Relaxed surfaces of YPtSn (Pnma)

Miller indices refer to the conventional cell with roughly a = 7.2 Å, b = 4.6 Å, c = 8.0 Å. A slab's termination, or an adsorbate's site, needn't be the most stable one. Unless it was free, the lattice is the bulk crystal's, which may come from another functional.

A (101) slab (8 Pt, 8 Sn and 8 Y atoms), relaxed in r2SCAN:
24
Lattice="4.5412 0 0 0 10.772 0 0 0 24.0237" pbc="T T F"
Sn 3.406 5.427 7.776
Y 3.406 2.132 7.928
Y 1.135 7.513 7.861
Pt 1.135 0.117 8.193
Sn 3.406 9.601 8.163
Pt 1.135 4.406 8.724
Sn 1.135 2.037 9.98
Pt 3.406 7.567 10.038
Sn 1.135 6.366 10.79
Y 3.406 4.176 10.87
Y 1.135 9.614 10.864
Pt 3.406 1.156 11.076
Pt 1.135 4.777 12.947
Y 1.135 1.757 13.154
Y 3.406 7.092 13.159
Sn 3.406 10.339 13.234
Sn 3.406 3.897 14.044
Pt 1.135 9.138 13.986
Pt 3.406 1.527 15.3
Pt 3.406 5.817 15.83
Sn 1.135 7.105 15.861
Y 1.135 3.802 16.096
Sn 1.135 0.507 16.248
Y 3.406 9.192 16.163

A (210) slab (16 Pt, 16 Sn and 16 Y atoms), relaxed in r2SCAN:
48
Lattice="7.9948 0 0 0 11.602 0 0 0 25.5887" pbc="T T F"
Sn 4.405 2.077 8.129
Pt 7.038 2.595 8.096
Y 5.591 5.365 8.123
Sn 7.587 7.879 8.129
Pt 4.955 8.396 8.096
Y 6.401 11.166 8.123
Sn 0.734 4.639 8.601
Sn 3.263 10.44 8.601
Y 1.466 1.492 9.248
Y 2.532 7.293 9.248
Pt 3.251 4.142 9.466
Pt 0.746 9.943 9.466
Pt 4.723 0.306 10.478
Pt 7.269 6.107 10.478
Y 6.398 3.045 10.75
Y 5.594 8.846 10.75
Sn 4.681 5.684 11.157
Sn 7.311 11.485 11.157
Sn 3.342 2.29 11.658
Sn 0.655 8.091 11.658
Y 1.556 4.926 11.929
Y 2.441 10.727 11.929
Pt 0.713 1.902 12.246
Pt 3.284 7.703 12.246
Pt 4.71 3.899 13.342
Pt 7.282 9.7 13.342
Y 5.554 0.875 13.66
Y 6.439 6.676 13.66
Sn 7.34 3.511 13.931
Sn 4.652 9.312 13.931
Sn 0.684 0.117 14.431
Sn 3.313 5.918 14.431
Y 2.4 2.756 14.839
Y 1.597 8.557 14.839
Pt 0.726 5.495 15.111
Pt 3.272 11.296 15.111
Pt 7.249 1.659 16.123
Pt 4.744 7.46 16.123
Y 5.463 4.309 16.34
Y 6.529 10.11 16.34
Sn 4.732 1.162 16.987
Sn 7.261 6.963 16.987
Y 1.594 0.436 17.465
Pt 3.04 3.206 17.492
Sn 0.408 3.724 17.459
Y 2.404 6.237 17.465
Pt 0.957 9.007 17.492
Sn 3.589 9.525 17.459

A (100) slab (16 Pt, 16 Sn and 16 Y atoms), relaxed in r2SCAN with the first 20 atoms held:
48
Lattice="7.9948 0 0 0 9.0823 0 0 0 29.7386" pbc="T T F"
Sn 7.316 3.406 12.625
Sn 7.316 7.947 12.625
Pt 0.72 1.135 12.886
Pt 0.72 5.676 12.886
Pt 4.718 3.406 13.395
Pt 4.718 7.947 13.395
Sn 3.318 1.135 13.656
Sn 3.318 5.676 13.656
Y 6.424 1.135 14.869
Y 6.424 5.676 14.869
Y 1.571 3.406 15.022
Y 1.571 7.947 15.022
Sn 4.676 3.406 16.235
Sn 4.676 7.947 16.235
Pt 3.277 1.135 16.496
Pt 3.277 5.676 16.496
Pt 7.275 3.406 17.005
Pt 7.275 7.947 17.005
Sn 0.679 1.135 17.266
Sn 0.679 5.676 17.266
Y 6.396 1.135 7.988
Y 1.756 3.298 8.084
Y 1.756 8.055 8.084
Sn 4.748 3.559 8.826
Sn 4.748 7.794 8.826
Pt 3.356 1.135 9.252
Pt 3.139 5.676 9.307
Pt 7.287 3.3 9.752
Pt 7.287 8.053 9.752
Sn 0.538 5.676 9.898
Sn 0.766 1.135 10.175
Y 5.609 5.676 11.136
Y 5.527 1.135 11.273
Y 2.445 3.476 11.454
Y 2.445 7.877 11.454
Y 5.572 5.676 18.444
Y 5.614 1.135 18.534
Y 2.452 3.431 18.756
Y 2.452 7.922 18.756
Pt 0.937 1.135 19.903
Sn 7.41 3.318 19.977
Pt 0.674 5.676 20.012
Sn 7.41 8.035 19.977
Pt 4.75 3.518 20.425
Pt 4.75 7.835 20.425
Sn 3.436 1.135 20.863
Sn 3.142 5.676 21.04
Y 6.191 5.676 21.708

A (010) slab (12 Pt, 12 Sn and 12 Y atoms), relaxed in r2SCAN:
36
Lattice="7.2193 0 0 0 7.9948 0 0 0 26.6529" pbc="T T F"
Sn 2.825 4.429 7.383
Sn 6.434 7.563 7.383
Y 3.581 1.233 7.863
Y 7.191 2.764 7.863
Pt 5.461 5.082 7.888
Pt 1.851 6.91 7.888
Sn 1.228 0.678 9.907
Pt 5.661 0.712 9.862
Pt 2.052 3.286 9.862
Sn 4.837 3.319 9.907
Y 0.138 5.609 9.98
Y 3.748 6.383 9.98
Y 3.532 1.566 12.207
Y 7.142 2.431 12.207
Sn 2.317 4.656 12.184
Pt 5.177 4.706 12.197
Pt 1.568 7.287 12.197
Sn 5.927 7.337 12.184
Y 0.077 5.564 14.446
Y 3.687 6.428 14.446
Sn 1.292 0.658 14.469
Pt 5.652 0.708 14.456
Pt 2.042 3.289 14.456
Sn 4.902 3.339 14.469
Y 3.472 1.612 16.673
Y 7.081 2.386 16.673
Sn 2.382 4.676 16.746
Sn 5.992 7.317 16.746
Pt 5.168 4.709 16.791
Pt 1.558 7.283 16.791
Pt 5.368 1.085 18.765
Pt 1.758 2.913 18.765
Y 0.028 5.231 18.79
Y 3.638 6.762 18.79
Sn 0.785 0.432 19.269
Sn 4.395 3.566 19.269

A (112) slab (16 Pt, 16 Sn and 16 Y atoms), relaxed in r2SCAN:
48
Lattice="8.5288 0 0 -3.6929 11.0914 0 0 0 25.1892" pbc="T T F"
Sn 7.49 2.408 7.526
Sn 4.478 5.819 8.067
Pt 5.295 8.359 8.072
Y 1.176 4.656 8.177
Y -0.831 10.459 8.239
Pt 5.756 0.449 8.251
Sn -0.752 7.239 8.432
Pt 1.378 1.784 8.912
Y 4.295 2.753 8.9
Y 2.281 8.447 8.879
Sn 4.581 10.714 9.045
Pt 6.917 4.658 9.14
Pt 2.885 5.798 10.328
Y 5.389 7.869 10.74
Pt -0.233 8.86 10.735
Sn 1.254 11.08 10.691
Y 7.316 2.156 10.923
Sn 1.97 3.346 11.003
Sn 5.304 4.734 11.335
Y -0.098 5.828 11.364
Pt 3.72 10.213 11.647
Y 1.789 0.196 11.659
Sn 2.254 7.941 11.943
Pt 4.367 2.287 11.99
Pt 0.469 3.041 13.199
Sn -1.111 8.479 13.246
Y 3.047 5.133 13.53
Pt 5.951 6.208 13.543
Y 1.241 10.592 13.825
Sn 8.061 0.594 13.854
Sn 2.866 1.983 14.186
Y 6.049 3.173 14.266
Y 4.283 8.551 14.449
Sn -0.111 5.34 14.498
Pt 1.376 7.561 14.455
Pt -1.742 10.622 14.861
Pt 6.448 0.671 16.05
Sn 5.091 5.706 16.144
Y 0.541 2.575 16.29
Pt 3.458 3.545 16.278
Y -1.138 7.973 16.31
Sn 1.895 9.181 16.757
Pt -0.92 4.879 16.938
Y 3.66 0.673 17.012
Y 1.974 5.961 16.95
Pt 4.377 8.061 17.117
Sn -3.335 10.601 17.123
Sn 5.875 2.921 17.663

A (100) slab (16 Pt, 16 Sn and 16 Y atoms), relaxed in r2SCAN:
48
Lattice="4.5412 0 0 0 15.9897 0 0 0 29.891" pbc="T T F"
Y 3.406 6.327 7.945
Y 1.135 9.783 8.113
Sn 1.135 4.465 8.739
Sn 1.135 12.78 8.958
Pt 3.406 11.21 9.319
Pt 3.406 3.32 9.564
Pt 1.135 7.224 9.65
Sn 3.406 0.633 9.817
Pt 1.135 15.235 10.039
Sn 3.406 8.638 10.127
Y 3.406 13.603 11.152
Y 1.135 2.372 11.31
Y 3.406 5.493 11.25
Y 1.135 10.466 11.484
Sn 1.135 7.299 12.572
Sn 1.135 15.345 12.705
Pt 3.406 8.733 12.919
Pt 3.406 0.709 12.972
Pt 1.135 4.718 13.407
Pt 1.135 12.725 13.381
Sn 3.406 3.301 13.629
Sn 3.406 11.337 13.673
Y 3.406 6.375 14.829
Y 3.406 14.425 14.864
Y 1.135 9.56 15.027
Y 1.135 1.62 15.062
Sn 1.135 12.648 16.218
Sn 1.135 4.694 16.262
Pt 3.406 3.277 16.484
Pt 3.406 11.259 16.51
Pt 1.135 7.286 16.919
Pt 1.135 15.251 16.972
Sn 3.406 8.639 17.186
Sn 3.406 0.696 17.319
Y 3.406 13.519 18.407
Y 1.135 2.502 18.641
Y 3.406 5.623 18.581
Y 1.135 10.382 18.739
Sn 1.135 15.346 19.764
Pt 3.406 8.749 19.852
Sn 1.135 7.362 20.074
Pt 3.406 0.771 20.241
Pt 1.135 4.675 20.327
Pt 1.135 12.775 20.572
Sn 3.406 11.204 20.933
Sn 3.406 3.53 21.152
Y 3.406 14.202 21.778
Y 1.135 1.668 21.946
